Relaxed surfaces of V2CdMg3F12 (Cmm2)

Miller indices refer to the conventional cell with roughly a = 6.8 Å, b = 6.8 Å, c = 9.6 Å. A slab's termination, or an adsorbate's site, needn't be the most stable one. Unless it was free, the lattice is the bulk crystal's, which may come from another functional.

A (100) slab (3 Cd, 36 F, 9 Mg and 6 V atoms, net moment 18 μB), relaxed in r2SCAN:
54
Lattice="6.7256 0 0 0 9.5703 0 0 0 23.9974" pbc="T T F"
F 0 0.055 7.389
F 0 3.116 7.401
F 0 6.39 7.384
F 2.086 4.586 8.532
F 4.639 4.586 8.532
Cd 3.363 6.364 8.542
Mg 0 8.035 8.456
F 2.03 8.095 8.492
F 4.696 8.095 8.492
Mg 0 1.583 8.554
F 2.077 1.675 8.589
F 4.649 1.675 8.589
V 0 4.733 8.57
V 3.363 0.075 8.671
Mg 3.363 3.133 8.817
F 0 6.502 9.825
F 0 0.023 9.91
F 0 3.075 9.987
F 3.363 0.034 10.707
F 3.363 3.1 10.719
F 3.363 6.45 10.751
V 0 0.058 11.999
F 1.372 1.637 11.999
Mg 3.363 1.57 11.999
F 5.353 1.637 11.999
Mg 0 3.107 11.999
F 1.326 4.6 11.999
F 5.4 4.6 11.999
V 3.363 4.756 11.999
Cd 0 6.39 11.999
Mg 3.363 8.031 11.999
F 1.424 8.109 11.999
F 5.301 8.109 11.999
F 3.363 6.45 13.247
F 3.363 0.034 13.291
F 3.363 3.1 13.278
F 0 3.075 14.01
F 0 0.023 14.088
F 0 6.502 14.172
Mg 3.363 3.133 15.181
V 3.363 0.075 15.326
Mg 0 1.583 15.444
F 2.077 1.675 15.408
F 4.649 1.675 15.408
V 0 4.733 15.428
F 2.086 4.586 15.465
F 4.639 4.586 15.465
Cd 3.363 6.364 15.455
Mg 0 8.035 15.541
F 2.03 8.095 15.505
F 4.696 8.095 15.505
F 0 0.055 16.609
F 0 3.116 16.596
F 0 6.39 16.613

A (100) slab with H added as an adsorbate (3 Cd, 36 F, 1 H, 9 Mg and 6 V atoms, net moment 17 μB), relaxed in r2SCAN with the first 33 atoms held:
55
Lattice="6.7256 0 0 0 9.5703 0 0 0 23.9974" pbc="T T F"
F 0 0.055 6.139
F 0 6.39 6.134
F 0 3.116 6.151
Mg 0 8.035 7.206
F 2.03 8.095 7.242
F 4.696 8.095 7.242
Mg 0 1.583 7.304
F 2.077 1.675 7.339
F 4.649 1.675 7.339
F 2.086 4.586 7.282
F 4.639 4.586 7.282
V 0 4.733 7.32
Cd 3.363 6.364 7.292
V 3.363 0.075 7.421
Mg 3.363 3.133 7.567
F 0 6.502 8.575
F 0 0.023 8.66
F 0 3.075 8.737
F 3.363 0.034 9.457
F 3.363 3.1 9.469
F 3.363 6.45 9.501
V 0 0.058 10.749
F 1.372 1.637 10.749
Mg 3.363 1.57 10.749
F 5.353 1.637 10.749
Mg 0 3.107 10.749
F 1.326 4.6 10.749
F 5.4 4.6 10.749
V 3.363 4.756 10.749
Cd 0 6.39 10.749
Mg 3.363 8.031 10.749
F 1.424 8.109 10.749
F 5.301 8.109 10.749
F 3.363 6.399 11.939
F 3.362 0.049 12.006
F 3.361 3.098 11.999
F 6.724 3.109 12.75
F 6.724 0.038 12.785
F 6.723 6.373 12.915
Mg 3.359 3.202 13.91
V 3.359 0.035 14.044
F 2.074 1.686 14.129
F 4.644 1.686 14.126
F 1.997 4.603 14.068
F 4.721 4.603 14.068
V 6.722 4.715 14.133
Mg 6.722 1.565 14.177
F 2.012 8.059 14.182
F 4.705 8.057 14.18
Mg 6.722 7.984 14.286
Cd 3.362 6.418 15.085
F 6.719 0.035 15.317
F 6.721 3.183 15.285
F 6.718 6.286 15.329
H 3.347 5.868 16.673

A (100) slab with H added as an adsorbate (3 Cd, 36 F, 1 H, 9 Mg and 6 V atoms, net moment 17 μB), relaxed in r2SCAN with the first 33 atoms held:
55
Lattice="6.7256 0 0 0 9.5703 0 0 0 23.9974" pbc="T T F"
F 0 0.055 6.139
F 0 6.39 6.134
F 0 3.116 6.151
Mg 0 8.035 7.206
F 2.03 8.095 7.242
F 4.696 8.095 7.242
Mg 0 1.583 7.304
F 2.077 1.675 7.339
F 4.649 1.675 7.339
F 2.086 4.586 7.282
F 4.639 4.586 7.282
V 0 4.733 7.32
Cd 3.363 6.364 7.292
V 3.363 0.075 7.421
Mg 3.363 3.133 7.567
F 0 6.502 8.575
F 0 0.023 8.66
F 0 3.075 8.737
F 3.363 0.034 9.457
F 3.363 3.1 9.469
F 3.363 6.45 9.501
V 0 0.058 10.749
F 1.372 1.637 10.749
Mg 3.363 1.57 10.749
F 5.353 1.637 10.749
Mg 0 3.107 10.749
F 1.326 4.6 10.749
F 5.4 4.6 10.749
V 3.363 4.756 10.749
Cd 0 6.39 10.749
Mg 3.363 8.031 10.749
F 1.424 8.109 10.749
F 5.301 8.109 10.749
F 3.363 0.038 12.018
F 3.362 3.113 12.028
F 3.363 6.429 11.993
F 6.724 0.023 12.794
F 6.725 3.113 12.761
F 6.724 6.405 12.915
Mg 3.362 3.09 13.944
F 2.069 1.629 14.082
F 4.654 1.629 14.084
F 2.014 8.074 14.089
F 4.709 8.077 14.09
V 3.36 0.042 14.198
Mg 6.724 1.543 14.198
F 2.083 4.574 14.216
F 4.641 4.573 14.216
V 6.724 4.7 14.182
Cd 3.364 6.369 14.224
Mg 6.725 8.006 14.277
F 0 0.012 15.319
F 6.725 3.116 15.32
F 6.721 6.333 15.335
H 3.357 9.559 15.868

A (100) slab with H added as an adsorbate (3 Cd, 36 F, 1 H, 9 Mg and 6 V atoms, net moment 17 μB), relaxed in r2SCAN with the first 33 atoms held:
55
Lattice="6.7256 0 0 0 9.5703 0 0 0 23.9974" pbc="T T F"
F 0 0.055 6.139
F 0 6.39 6.134
F 0 3.116 6.151
Mg 0 8.035 7.206
F 2.03 8.095 7.242
F 4.696 8.095 7.242
Mg 0 1.583 7.304
F 2.077 1.675 7.339
F 4.649 1.675 7.339
F 2.086 4.586 7.282
F 4.639 4.586 7.282
V 0 4.733 7.32
Cd 3.363 6.364 7.292
V 3.363 0.075 7.421
Mg 3.363 3.133 7.567
F 0 6.502 8.575
F 0 0.023 8.66
F 0 3.075 8.737
F 3.363 0.034 9.457
F 3.363 3.1 9.469
F 3.363 6.45 9.501
V 0 0.058 10.749
F 1.372 1.637 10.749
Mg 3.363 1.57 10.749
F 5.353 1.637 10.749
Mg 0 3.107 10.749
F 1.326 4.6 10.749
F 5.4 4.6 10.749
V 3.363 4.756 10.749
Cd 0 6.39 10.749
Mg 3.363 8.031 10.749
F 1.424 8.109 10.749
F 5.301 8.109 10.749
F 3.369 3.113 12.024
F 3.343 6.435 11.978
F 3.347 0.032 12.053
F 0.054 0.005 12.799
F 6.694 3.121 12.754
F 0.108 6.461 12.914
Mg 3.394 3.143 13.945
F 4.663 1.635 14.039
F 4.728 8.101 13.993
F 2.105 1.621 14.067
V 3.377 0.015 14.162
Mg 0.014 1.56 14.189
F 2.013 4.531 14.187
V 6.66 4.732 14.17
F 4.543 4.757 14.19
Cd 3.023 6.506 14.2
H 2.134 8.074 14.236
Mg 6.655 8.014 14.27
F 0.081 0.011 15.297
F 6.619 3.134 15.299
F 0.087 6.368 15.327
F 3.436 0.017 15.948

A (100) slab (3 Cd, 36 F, 9 Mg and 6 V atoms, net moment 16 μB), relaxed in r2SCAN with the first 33 atoms held:
54
Lattice="6.7256 0 0 0 9.5703 0 0 0 23.9974" pbc="T T F"
F 0 0.055 6.139
F 0 6.39 6.134
F 0 3.116 6.151
Mg 0 8.035 7.206
F 2.03 8.095 7.242
F 4.696 8.095 7.242
Mg 0 1.583 7.304
F 2.077 1.675 7.339
F 4.649 1.675 7.339
F 2.086 4.586 7.282
F 4.639 4.586 7.282
V 0 4.733 7.32
Cd 3.363 6.364 7.292
V 3.363 0.075 7.421
Mg 3.363 3.133 7.567
F 0 6.502 8.575
F 0 0.023 8.66
F 0 3.075 8.737
F 3.363 0.034 9.457
F 3.363 3.1 9.469
F 3.363 6.45 9.501
V 0 0.058 10.749
F 1.372 1.637 10.749
Mg 3.363 1.57 10.749
F 5.353 1.637 10.749
Mg 0 3.107 10.749
F 1.326 4.6 10.749
F 5.4 4.6 10.749
V 3.363 4.756 10.749
Cd 0 6.39 10.749
Mg 3.363 8.031 10.749
F 1.424 8.109 10.749
F 5.301 8.109 10.749
F 3.364 6.396 11.929
F 3.363 0.051 12.004
F 3.364 3.1 12.001
F 6.724 0.05 12.782
F 6.724 3.104 12.751
F 6.718 6.35 12.924
Mg 3.36 3.182 13.909
V 3.361 0.022 14.037
F 2.077 1.671 14.123
F 4.645 1.671 14.123
F 1.998 4.571 14.122
F 4.722 4.567 14.137
V 6.723 4.706 14.145
Mg 6.724 1.559 14.174
F 1.994 8.101 14.168
F 4.726 8.101 14.178
Mg 6.724 7.989 14.299
Cd 3.356 6.385 15.14
F 6.725 0.044 15.331
F 0 3.169 15.295
F 0.006 6.287 15.346

A (100) slab (3 Cd, 36 F, 9 Mg and 6 V atoms, net moment 18 μB), relaxed in HSE06+D4 with the first 33 atoms held:
54
Lattice="6.7256 0 0 0 9.5703 0 0 0 23.9974" pbc="T T F"
F 0 0.055 6.139
F 0 6.39 6.134
F 0 3.116 6.151
Mg 0 8.035 7.206
F 2.03 8.095 7.242
F 4.696 8.095 7.242
Mg 0 1.583 7.304
F 2.077 1.675 7.339
F 4.649 1.675 7.339
F 2.086 4.586 7.282
F 4.639 4.586 7.282
V 0 4.733 7.32
Cd 3.363 6.364 7.292
V 3.363 0.075 7.421
Mg 3.363 3.133 7.567
F 0 6.502 8.575
F 0 0.023 8.66
F 0 3.075 8.737
F 3.363 0.034 9.457
F 3.363 3.1 9.469
F 3.363 6.45 9.501
V 0 0.058 10.749
F 1.372 1.637 10.749
Mg 3.363 1.57 10.749
F 5.353 1.637 10.749
Mg 0 3.107 10.749
F 1.326 4.6 10.749
F 5.4 4.6 10.749
V 3.363 4.756 10.749
Cd 0 6.39 10.749
Mg 3.363 8.031 10.749
F 1.424 8.109 10.749
F 5.301 8.109 10.749
F 3.363 0.032 12.038
F 3.363 3.103 12.03
F 3.363 6.448 11.994
F 0 0.026 12.837
F 0 3.077 12.76
F 0 6.491 12.923
Mg 3.363 3.129 13.931
V 3.363 0.071 14.076
Mg 0 1.58 14.198
F 2.082 1.671 14.163
F 4.643 1.671 14.163
F 2.098 4.589 14.224
F 4.628 4.589 14.224
V 0 4.728 14.193
Cd 3.363 6.362 14.196
Mg 0 8.026 14.306
F 2.034 8.084 14.268
F 4.692 8.084 14.268
F 0 0.05 15.357
F 0 3.103 15.354
F 0 6.398 15.379

A (100) slab with H added as an adsorbate (3 Cd, 36 F, 1 H, 9 Mg and 6 V atoms, net moment 17 μB), relaxed in HSE06+D4 with the first 33 atoms held:
55
Lattice="6.7256 0 0 0 9.5703 0 0 0 23.9974" pbc="T T F"
F 0 0.055 6.139
F 0 6.39 6.134
F 0 3.116 6.151
Mg 0 8.035 7.206
F 2.03 8.095 7.242
F 4.696 8.095 7.242
Mg 0 1.583 7.304
F 2.077 1.675 7.339
F 4.649 1.675 7.339
F 2.086 4.586 7.282
F 4.639 4.586 7.282
V 0 4.733 7.32
Cd 3.363 6.364 7.292
V 3.363 0.075 7.421
Mg 3.363 3.133 7.567
F 0 6.502 8.575
F 0 0.023 8.66
F 0 3.075 8.737
F 3.363 0.034 9.457
F 3.363 3.1 9.469
F 3.363 6.45 9.501
V 0 0.058 10.749
F 1.372 1.637 10.749
Mg 3.363 1.57 10.749
F 5.353 1.637 10.749
Mg 0 3.107 10.749
F 1.326 4.6 10.749
F 5.4 4.6 10.749
V 3.363 4.756 10.749
Cd 0 6.39 10.749
Mg 3.363 8.031 10.749
F 1.424 8.109 10.749
F 5.301 8.109 10.749
F 3.363 0.055 12.028
F 3.363 3.078 12.021
F 3.363 6.434 11.98
F 0 3.148 12.799
F 6.725 0.026 12.85
F 6.725 6.312 12.949
Mg 3.362 3.196 13.898
V 3.363 0.05 14.047
F 1.954 4.582 14.055
F 4.77 4.581 14.056
V 6.725 4.697 14.14
Mg 0 1.542 14.205
F 2.075 1.694 14.174
F 4.65 1.695 14.174
F 2.008 8.073 14.241
F 4.715 8.072 14.242
Mg 6.725 8.006 14.282
Cd 3.36 6.443 15.055
F -0.001 3.205 15.302
F -0.001 6.22 15.326
F 6.724 0.029 15.371
H 3.36 5.663 16.545
